Relaxed surfaces of NH4CuF3 (Fdd2)

Miller indices refer to the conventional cell with roughly a = 11.7 Å, b = 11.7 Å, c = 9.0 Å. A slab's termination, or an adsorbate's site, needn't be the most stable one. Unless it was free, the lattice is the bulk crystal's, which may come from another functional.

A (110) slab (12 Cu, 36 F, 48 H and 12 N atoms), relaxed in r2SCAN+rVV10 with the first 44 atoms held:
108
Lattice="8.2877 0 0 0 8.9743 0 0 0 27.9449" pbc="T T F"
N 4.554 6.729 11.372
H 0.02 2.297 11.476
H 5.569 6.706 11.525
Cu 0.043 5.841 11.785
Cu 4.131 1.354 12.016
H 6.892 2.219 12.277
H 4.154 6.784 12.326
N 7.908 2.242 12.429
F 5.568 0.177 12.553
H 2.468 4.462 12.559
F 1.439 6.908 12.568
F 6.99 6.911 12.587
F 2.779 0.18 12.655
H 8.186 1.378 12.942
H 8.148 3.103 12.944
N 2.628 4.485 13.573
H 3.142 3.621 13.848
H 3.144 5.346 13.81
Cu 6.361 8.085 13.944
F 0.03 0.126 13.972
F 4.174 2.37 13.972
F 0.03 4.477 13.972
H 1.677 4.54 13.98
H 6.671 4.54 13.964
F 4.174 6.721 13.972
Cu 1.987 8.085 14.001
H 5.206 3.621 14.097
H 5.204 5.346 14.135
N 5.72 4.485 14.372
H 0.162 1.378 15.003
H 0.2 3.103 15.001
F 5.569 0.18 15.29
F 2.78 0.177 15.392
H 5.88 4.462 15.386
F 1.358 6.911 15.357
F 6.909 6.908 15.377
N 0.441 2.242 15.516
H 4.194 6.784 15.619
H 1.456 2.219 15.668
Cu 4.217 1.354 15.929
Cu 0.018 5.841 16.16
H 2.779 6.706 16.42
H 0.04 2.297 16.469
N 3.794 6.729 16.573
H 4.541 5.865 6.947
H 2.982 6.255 7.579
N 3.993 6.071 7.773
F 1.571 6.919 7.989
F 1.579 4.254 8.192
H 4.299 6.936 8.251
H 4.032 5.28 8.448
F 5.738 2.48 8.51
F 7.034 4.765 8.608
Cu 0.384 5.674 8.626
H 6.456 1.145 9.019
F 4.078 8.276 9.321
H 7.133 8.509 9.319
H 5.474 8.837 9.425
N 6.446 0.251 9.565
H 2.511 8.676 9.617
Cu 2.207 3.369 9.748
F 0.604 2.34 9.837
Cu 6.181 3.627 9.846
F 3.86 4.344 9.8
F 7.916 6.965 9.805
H 1.219 0.793 9.901
H 0.96 8.08 9.869
N 1.614 8.833 10.119
H 6.535 0.457 10.557
H 4.286 7.495 10.723
H 4.267 5.845 10.926
F 1.365 4.811 11.053
H 1.815 8.793 11.124
F 5.48 2.417 11.212
F 2.76 2.386 11.287
F 6.858 4.661 11.295
F 1.49 4.661 16.65
F 2.869 2.417 16.733
F 5.588 2.386 16.658
H 6.533 8.793 16.821
F 6.983 4.811 16.892
H 4.082 5.845 17.019
H 4.063 7.495 17.221
H 1.813 0.457 17.388
N 6.734 8.833 17.826
H 7.129 0.793 18.043
F 7.744 2.34 18.108
Cu 2.167 3.627 18.099
F 4.488 4.344 18.145
F 0.432 6.965 18.14
H 7.388 8.08 18.076
Cu 6.141 3.369 18.196
H 5.837 8.676 18.328
N 1.902 0.251 18.38
H 2.875 8.837 18.52
F 4.27 8.276 18.624
H 1.215 8.509 18.626
H 1.892 1.145 18.926
F 1.314 4.765 19.337
Cu 7.965 5.674 19.319
F 2.611 2.48 19.435
H 4.317 5.28 19.497
H 4.049 6.936 19.693
F 6.769 4.254 19.753
F 6.777 6.919 19.956
N 4.355 6.071 20.172
H 5.366 6.255 20.366
H 3.807 5.865 20.998

A (100) slab (8 Cu, 24 F, 32 H and 8 N atoms), relaxed in r2SCAN+rVV10 with the first 26 atoms held:
72
Lattice="7.3978 0 0 -1.9545 7.135 0 0 0 25.9124" pbc="T T F"
N 2.839 6.297 10.843
F 0.099 0.147 10.967
H 4.158 2.538 11.191
Cu -1.276 5.499 11.395
Cu -0.299 1.931 11.598
H 3.181 6.106 11.802
F -0.878 3.715 12.026
N 3.816 2.73 12.15
H 2.848 2.382 12.318
H 3.915 3.738 12.346
H 4.461 2.21 12.757
F -0.32 6.115 12.909
F 5.982 1.307 13.003
F 1.437 1.884 12.956
F 4.077 5.343 12.956
H 0.952 4.886 13.155
H 1.545 3.376 13.595
H 2.571 4.763 13.567
N 1.624 4.402 13.762
F 3.815 0.135 13.886
H 5.049 4.681 14.111
Cu 1.941 0.222 14.315
Cu 5.64 0.222 14.517
H 1.35 4.681 14.721
F 0.116 0.135 14.946
N 5.323 4.402 15.069
H 6.825 0.612 7.136
F 4.335 2.623 7.14
H 5.348 1.342 7.47
N 6.058 0.644 7.801
H 2.775 1.655 7.912
H 3.721 6.813 7.92
F -0.739 3.895 7.998
F 3.294 5.149 8.13
Cu 4.768 4.006 8.306
H 6.4 1.014 8.699
H 2.462 0.266 8.89
N 2.62 1.287 8.853
H 1.81 1.738 9.3
H 3.517 1.509 9.372
Cu 0.447 4.07 9.455
F 0.2 2.221 9.717
F 0.309 5.92 9.664
F 4.908 1.783 9.953
F 5.085 4.822 9.99
H 3.351 5.691 10.197
H 4.951 0.153 10.599
F 1.774 3.922 10.71
H 1.85 6.061 10.739
H 5.275 3.387 15.242
H -1.138 4.782 15.298
F 2.266 1.395 15.707
H 4.627 4.845 15.678
F 0.354 5.315 15.945
F 3.371 6.09 15.881
F 5.14 1.908 16.159
H 0.927 2.194 16.272
H 0.286 3.728 16.614
H 6.744 2.333 16.852
N 0.295 2.732 16.898
F 3.22 3.765 16.959
H -0.582 6.434 17.222
Cu 3.619 1.889 17.312
Cu 2.35 5.445 17.331
H 0.738 2.679 17.826
F 4.042 0.107 17.866
N -0.613 6.565 18.24
H 1.693 0.402 18.464
F 2.239 1.851 18.564
H 0.069 5.854 18.611
H -1.551 6.417 18.592
F 1.26 4.796 18.653

A (311) slab (12 Cu, 36 F, 48 H and 12 N atoms, net moment 0.6 μB), relaxed in r2SCAN+rVV10 with the first 43 atoms held:
108
Lattice="7.3978 0 0 0.7672 12.1916 0 0 0 25.0989" pbc="T T F"
H 5.049 7.459 10.487
H 1.545 6.066 10.659
F 1.437 4.45 10.813
H 1.35 7.751 11.023
Cu 0.679 0.612 11.129
F 5.982 3.966 11.131
H 5.135 1.34 11.195
F 3.379 9.585 11.391
N 5.323 7.673 11.462
H 6.27 8.084 11.461
F 7.775 8.885 11.719
H 4.651 8.388 11.763
H 5.243 6.853 12.101
F 1.634 1.878 12.162
H 6.88 10.108 12.368
F 3.815 3.36 12.467
F 1.844 11.54 12.537
F 6.031 1.224 12.573
Cu 1.941 3.642 12.801
H 6.636 11.713 12.807
H 2.907 0.918 12.967
Cu 5.64 3.739 12.979
H 7.614 7.768 13.024
Cu 2.423 9.769 13.015
N 6.538 10.735 13.117
F 2.821 7.901 13.316
H 4.525 1.007 13.387
F 7.514 3.867 13.397
F 5.136 5.849 13.376
H 0.762 6.23 13.395
H 5.57 10.51 13.432
F 2.283 5.319 13.611
N 3.579 0.783 13.732
H 6.547 6.591 13.698
N 7.515 6.977 13.679
H 7.003 1.195 13.904
H 7.183 10.569 13.899
H 4.266 11.994 14.076
F 4.159 10.378 14.23
H 3.304 1.487 14.44
Cu 3.4 6.54 14.546
F 1.306 9.894 14.548
H 0.459 7.268 14.612
H 2.071 1.241 6.779
N 2.203 1.595 7.719
H 3.172 2.006 7.835
H 1.522 2.381 7.91
F 0.818 3.737 8.142
F 4.478 2.715 8.282
H 2.088 0.83 8.4
H 3.617 5.759 8.386
H 4.162 4.116 8.591
F 6.919 8.229 8.945
F 1.726 9.753 8.929
N 4.051 5.095 9.02
H 5.024 5.414 9.244
F 3.824 8.153 9.158
F 6.636 5.565 9.326
Cu 3.551 9.993 9.414
Cu 7.313 9.899 9.469
H 4.702 1.852 9.579
H 0.773 7.162 9.611
Cu 7.267 3.875 9.706
F 5.451 10.346 9.702
F 3.178 11.859 9.733
H 2.434 7.341 9.834
H 5.413 0.366 9.915
H 3.471 4.984 9.851
F 0.135 1.965 9.952
H 3.837 0.595 10.315
N 4.753 1.061 10.27
N 1.552 7.047 10.291
F 7.687 11.576 10.28
H 0.869 1.879 14.818
F 5.308 3.182 14.789
N 7.357 1.384 14.865
H 6.655 2.015 15.274
F 2.319 2.631 15.259
H 0.034 0.527 15.422
H 1.41 4.572 15.583
F 3.95 7.931 15.733
F 3.821 5.29 15.886
Cu 3.595 9.792 15.956
Cu 4.397 3.448 16.403
F 7.875 7.716 16.436
N 1.186 4.901 16.526
H 1.171 5.927 16.541
F 6.054 9.887 16.484
H 1.915 1.935 16.579
Cu 7.982 9.619 16.63
F 3.948 11.586 16.588
Cu 5.865 11.813 16.715
F 4.908 1.494 16.791
H 7.63 4.538 16.824
F 7.808 11.602 16.853
H 4.841 6.971 16.958
H 1.953 4.554 17.128
H 6.478 7.187 17.195
F 6.204 4.194 17.294
F 2.354 9.525 17.343
H 2.241 0.567 17.478
N 1.82 1.503 17.544
H 5.787 5.642 17.491
N 5.633 6.698 17.554
H 0.853 1.442 17.848
F 3.3 3.629 17.895
H 2.389 2.152 18.113
H 5.447 6.975 18.51

A (111) slab (8 Cu, 24 F, 32 H and 8 N atoms), relaxed in r2SCAN+rVV10 with the first 31 atoms held:
72
Lattice="7.3978 0 0 2.7217 6.8425 0 0 0 25.8229" pbc="T T F"
N 4.794 2.742 10.749
H 5.438 1.953 10.876
F 2.415 1.614 11.05
H 3.826 2.418 10.958
H 5.135 3.461 11.412
F 6.959 1.272 11.518
F 3.815 5.846 11.506
Cu 8.077 2.797 11.718
Cu 9.339 6.258 11.654
Cu 5.64 6.43 11.76
F 9.032 4.41 11.981
F 7.514 6.75 12.058
F 6.031 4.048 12.664
H 2.907 3.98 13.158
H 4.525 4.267 13.478
F 2.612 0.14 13.553
F 1.076 2.406 13.569
H 5.869 2.69 13.716
H 7.003 4.688 13.832
N 3.579 4.246 13.888
H 6.113 1.08 14.138
H 3.304 5.209 14.15
F 9.73 6.54 14.187
H 8.224 5.716 14.363
N 5.771 1.998 14.474
H 6.606 6.131 14.473
N 7.278 5.361 14.569
H 3.499 3.568 14.676
Cu 1.656 1.11 14.868
H 4.803 1.959 14.859
H 6.415 2.244 15.235
H 6.414 0.805 6.668
H 4.899 0.244 7.23
N 5.745 0.844 7.426
F 8.227 3.972 7.516
H 5.448 1.833 7.608
H 4.003 6.069 7.623
F 6.417 6.122 7.554
H 2.391 1.099 7.932
H 1.597 2.649 8.073
F 4.704 3.146 8.05
H 4.051 4.545 8.228
H 6.112 0.401 8.303
H 3.259 2.452 8.268
N 2.336 1.988 8.425
N 3.821 5.539 8.467
Cu 7.183 4.837 8.783
H 2.848 5.684 8.847
H 4.524 5.805 9.173
H 2.23 1.807 9.455
F 8.909 6.152 9.486
H 4.87 3.062 9.775
F 7.534 3.357 9.973
F 6.001 5.633 10.07
H 7.251 4.93 15.498
F 3.414 2.196 15.613
F 7.915 1.995 16.036
F 4.596 6.446 16.044
H 9.695 6.383 16.357
N 9.411 6.225 17.329
F 7.138 4.514 17.533
Cu 5.566 5.736 17.501
H 8.433 6.49 17.468
H 2.15 5.241 17.574
F 5.763 2.164 17.739
Cu 3.898 2.47 17.689
F 4.332 4.368 17.655
F 3.813 0.454 17.798
H 7.282 0.023 17.945
Cu 7.638 2.677 18.001
F 2.132 3.119 18.063
F 0.625 1.043 18.752
